Relaxed surfaces of Sb9Sc7S24 (P1)

Miller indices refer to the conventional cell with roughly a = 9.7 Å, b = 9.7 Å, c = 9.7 Å, alpha = 90.0°, beta = 90.0°, gamma = 95.8°. A slab's termination, or an adsorbate's site, needn't be the most stable one. Unless it was free, the lattice is the bulk crystal's, which may come from another functional.

A (001) slab (48 S, 18 Sb and 14 Sc atoms), relaxed in r2SCAN with the first 40 atoms held:
80
Lattice="9.7789 0 0 0.9781 9.7141 0 0 0 32.3207" pbc="T T F"
S 4.06 0.45 12.314
S 5.689 4.137 12.323
S 9.461 5.311 12.302
S 1.31 8.84 12.299
Sb 7.868 2.963 12.828
Sb 8.47 7.592 12.849
Sb 3.179 2.788 12.854
Sb 3.592 7.722 12.875
S 7.24 0.685 13.971
S 0.884 2.471 14.02
S 2.921 5.516 14.092
S 6.199 7.268 14.097
Sc 4.896 0.087 14.738
Sb 9.774 0.08 14.72
Sc 10.261 4.936 14.727
Sc 5.372 4.913 14.775
S 4.261 2.551 15.12
S 7.776 4.033 15.106
S 9.491 7.322 15.132
S 3.486 8.822 15.132
S 1.207 4.583 17.193
S 4.975 5.791 17.188
S 6.616 9.432 17.198
S 9.382 1.087 17.305
Sb 2.778 6.972 17.745
Sb 7.168 2.165 17.822
Sb 2.135 2.272 17.797
Sb 7.532 7.14 17.773
S 4.43 2.626 19.023
S 7.749 4.375 19.023
S 9.817 7.501 18.976
S 3.339 9.234 18.966
Sc 4.784 0.119 19.612
Sc 5.274 4.977 19.606
Sc 10.187 4.986 19.606
Sc 9.674 0.143 19.65
S 7.261 0.991 20.045
S 1.053 2.523 20.048
S 2.883 5.857 19.996
S 6.392 7.359 20.008
S 9.445 0.948 7.485
S 1.308 4.529 7.474
S 5.052 5.839 7.485
S 6.696 9.391 7.491
Sb 7.294 1.979 8.125
Sb 2.116 2.298 8.121
Sb 2.901 6.855 8.142
Sb 7.512 7.158 8.146
S 4.46 2.574 9.325
S 7.805 4.275 9.328
S 3.403 9.127 9.342
S 9.84 7.439 9.357
Sc 4.846 0.046 9.804
Sc 9.717 0.079 9.803
Sc 5.318 4.914 9.787
Sc 10.228 4.889 9.788
S 7.335 0.937 10.383
S 1.086 2.441 10.384
S 2.938 5.769 10.381
S 6.454 7.3 10.396
S 3.784 0.488 22.003
S 5.687 4.056 22.011
S 9.313 5.359 22.002
S 1.201 8.917 22.233
Sb 2.971 2.848 22.555
Sb 7.809 2.811 22.578
Sb 3.495 7.616 22.681
Sb 8.346 7.662 22.661
S 7.077 0.632 23.793
S 0.841 2.496 23.856
S 2.868 5.504 24.002
S 6.069 7.289 23.981
Sc 4.669 0.212 24.237
Sc 10.101 5.001 24.239
Sc 5.417 4.795 24.291
Sb 1.021 9.701 24.587
S 4.191 2.579 24.836
S 7.74 3.994 24.85
S 9.424 7.318 24.924
S 3.386 8.782 24.946

A (001) slab (48 S, 18 Sb and 14 Sc atoms), relaxed in r2SCAN with the first 40 atoms held:
80
Lattice="9.7789 0 0 0.9781 9.7141 0 0 0 32.3875" pbc="T T F"
S 1.207 4.583 12.343
S 4.975 5.791 12.339
S 6.616 9.432 12.349
S 9.382 1.087 12.456
Sb 2.135 2.272 12.948
Sb 2.778 6.972 12.896
Sb 7.532 7.14 12.924
Sb 7.168 2.165 12.973
S 9.817 7.501 14.127
S 3.339 9.234 14.117
S 4.43 2.626 14.174
S 7.749 4.375 14.173
Sc 4.784 0.119 14.763
Sc 9.674 0.143 14.801
Sc 5.274 4.977 14.757
Sc 10.187 4.986 14.756
S 2.883 5.857 15.147
S 7.261 0.991 15.195
S 1.053 2.523 15.199
S 6.392 7.359 15.158
S 4.018 0.532 17.203
S 5.647 4.219 17.213
S 9.419 5.393 17.191
S 1.268 8.922 17.188
Sb 3.137 2.871 17.744
Sb 7.826 3.045 17.717
Sb 8.428 7.675 17.738
Sb 3.55 7.804 17.764
S 7.198 0.768 18.86
S 0.842 2.553 18.909
S 2.88 5.598 18.981
S 6.158 7.351 18.986
Sc 4.854 0.169 19.627
Sb 9.732 0.162 19.609
Sc 10.219 5.019 19.617
Sc 5.33 4.996 19.664
S 4.219 2.634 20.01
S 7.734 4.115 19.995
S 9.449 7.405 20.021
S 3.444 8.904 20.021
S 4.127 0.451 7.45
S 5.645 4.133 7.46
S 9.375 5.291 7.462
S 1.317 8.859 7.484
Sb 3.343 2.688 8.04
Sb 7.822 3.1 8.035
Sb 3.497 7.784 8.106
Sb 8.503 7.514 8.152
S 0.88 2.44 9.149
S 7.276 0.695 9.178
S 2.892 5.561 9.301
S 6.225 7.266 9.343
Sc 4.902 0.111 9.81
Sb 9.771 0.132 9.766
Sc 5.37 4.912 9.842
Sc 10.247 4.938 9.806
S 7.759 4.033 10.341
S 3.505 8.851 10.348
S 4.257 2.556 10.357
S 9.525 7.304 10.399
S 1.209 4.839 22.126
S 4.878 5.774 22.117
S 6.693 9.6 22.158
S 9.409 1.452 22.282
Sb 2.648 6.9 22.56
Sb 7.611 7.327 22.807
Sb 7.237 2.426 22.962
Sb 2.397 2.284 23.272
S 9.82 7.715 24.057
S 3.386 9.605 24.205
S 7.729 4.593 24.273
Sc 10.211 5.139 24.413
Sc 4.931 0.201 24.454
Sc 9.627 0.463 24.458
Sc 5.172 5.244 24.453
S 4.512 2.772 24.606
S 2.823 6.074 24.947
S 6.342 7.515 25.006
S 7.31 1.106 25.118
S 0.947 2.787 25.227

A (1-10) slab (48 S, 18 Sb and 14 Sc atoms), relaxed in r2SCAN with the first 48 atoms held:
80
Lattice="9.7388 0 0 0.1199 13.1074 0 0 0 31.8298" pbc="T T F"
S 2.467 2.459 11.937
S 2.521 9.04 11.954
Sc 9.751 3.253 12.233
Sc 9.801 9.811 12.248
Sc 4.887 3.308 12.307
Sc 4.941 9.853 12.282
S 7.334 4.106 12.602
S 7.382 10.648 12.583
Sb 3.018 0.141 12.798
Sb 3.102 6.698 12.819
S 5.259 1.048 13.501
S 5.36 7.591 13.458
S 9.071 7.721 13.604
S 9.087 1.164 13.691
S 4.247 4.497 14.503
S 4.363 11.042 14.497
S 0.408 4.128 14.661
S 0.443 10.807 14.697
Sb 7.881 3.262 15.315
Sb 7.895 9.972 15.342
S 2.611 7.525 15.491
S 2.433 0.864 15.597
Sc 4.843 0.038 15.928
Sb 9.754 6.54 15.87
Sc 4.946 6.608 15.914
Sc 0.13 13.076 15.887
S 7.41 12.31 16.167
S 7.324 5.629 16.254
Sb 3.009 3.209 16.434
Sb 3.146 9.806 16.409
S 5.25 2.291 17.11
S 5.358 8.853 17.133
S 9.082 2.067 17.296
S 9.021 8.696 17.339
S 4.256 5.429 18.113
S 4.363 11.975 18.131
S 0.46 12.069 18.297
S 0.412 5.551 18.465
Sb 7.94 12.991 18.934
Sb 7.875 6.457 19.034
S 2.443 2.498 19.201
S 2.509 9.025 19.184
Sc 4.863 3.311 19.529
Sc 9.723 3.269 19.495
Sc 9.793 9.819 19.48
Sc 4.929 9.874 19.554
S 7.304 4.106 19.83
S 7.376 10.672 19.849
S 0.659 4.572 7.487
Sb 8.327 3.531 8.066
S 2.672 7.411 8.344
S 7.372 5.864 8.656
Sc 0.28 6.535 8.914
Sc 4.956 6.693 9.083
Sb 3.055 9.712 9.55
S 5.404 8.999 9.803
S 8.962 2.261 10.021
S 9.157 8.572 10.127
S 4.273 5.318 10.885
S 4.288 11.888 10.925
S 0.56 11.999 11.142
S 0.479 5.506 11.152
Sb 7.999 6.573 11.627
Sb 8.155 12.927 11.738
Sb 3.293 6.736 20.096
Sb 3.252 13.084 20.18
S 5.388 1.04 20.503
S 5.445 7.702 20.687
S 8.929 1.138 20.948
S 9.183 7.8 20.909
S 4.284 11.157 21.642
S 4.304 4.452 21.689
Sb 7.788 9.655 22.138
S 0.353 10.662 22.073
Sc 5.1 0.209 22.817
S 2.741 1.011 22.913
Sb 9.468 12.937 22.988
S 7.299 11.963 23.516
Sb 3.757 3.149 23.677
S 5.88 2.12 24.124
